Relaxed surfaces of ZrSb (P213)

Miller indices refer to the conventional cell with roughly a = 5.7 Å. A slab's termination, or an adsorbate's site, needn't be the most stable one. Unless it was free, the lattice is the bulk crystal's, which may come from another functional.

A (100) slab with CO added as an adsorbate (1 C, 1 O, 8 Sb and 8 Zr atoms), relaxed in RPBE with the first 10 atoms held:
18
Lattice="5.7189 0 0 0 5.7189 0 0 0 24.7963" pbc="T T F"
Sb 0.465 3.13 6.062
Zr 3.383 2.394 6.494
Sb 3.435 5.298 7.25
Zr 0.604 0.533 7.508
Zr 5.115 3.485 9.072
Sb 2.293 2.347 9.251
Sb 5.184 0.55 10.244
Zr 2.263 5.137 10.305
Zr 3.456 2.278 11.991
Sb 0.535 3.41 12.053
Zr 0.609 0.633 13.145
Sb 3.417 5.216 13.119
Zr 5.137 3.543 14.938
Sb 2.328 2.314 14.965
Zr 2.493 5.151 16.005
Sb 5.49 0.602 16.095
C 4.254 3.859 16.859
O 3.445 4.144 17.764

A (100) slab with CO added as an adsorbate (1 C, 1 O, 8 Sb and 8 Zr atoms), relaxed in RPBE with the first 10 atoms held:
18
Lattice="5.7189 0 0 0 5.7189 0 0 0 24.7963" pbc="T T F"
Sb 0.465 3.13 6.062
Zr 3.383 2.394 6.494
Sb 3.435 5.298 7.25
Zr 0.604 0.533 7.508
Zr 5.115 3.485 9.072
Sb 2.293 2.347 9.251
Sb 5.184 0.55 10.244
Zr 2.263 5.137 10.305
Zr 3.456 2.278 11.991
Sb 0.535 3.41 12.053
Sb 3.418 5.21 13.076
Zr 0.603 0.626 13.193
Zr 5.092 3.376 14.776
Sb 2.257 2.383 15.044
Zr 2.259 5.212 15.918
Sb 5.179 0.295 16.123
C 2.282 0.829 17.729
O 2.306 1.442 18.715

A (100) slab (8 Sb and 8 Zr atoms), relaxed in RPBE with the first 10 atoms held:
16
Lattice="5.7189 0 0 0 5.7189 0 0 0 24.7963" pbc="T T F"
Sb 0.465 3.13 6.062
Zr 3.383 2.394 6.494
Sb 3.435 5.298 7.25
Zr 0.604 0.533 7.508
Zr 5.115 3.485 9.072
Sb 2.293 2.347 9.251
Sb 5.184 0.55 10.244
Zr 2.263 5.137 10.305
Zr 3.456 2.278 11.991
Sb 0.535 3.41 12.053
Sb 3.422 5.206 13.047
Zr 0.599 0.625 13.226
Zr 5.112 3.392 14.783
Sb 2.28 2.432 15.053
Zr 2.333 5.248 15.806
Sb 5.252 0.264 16.239
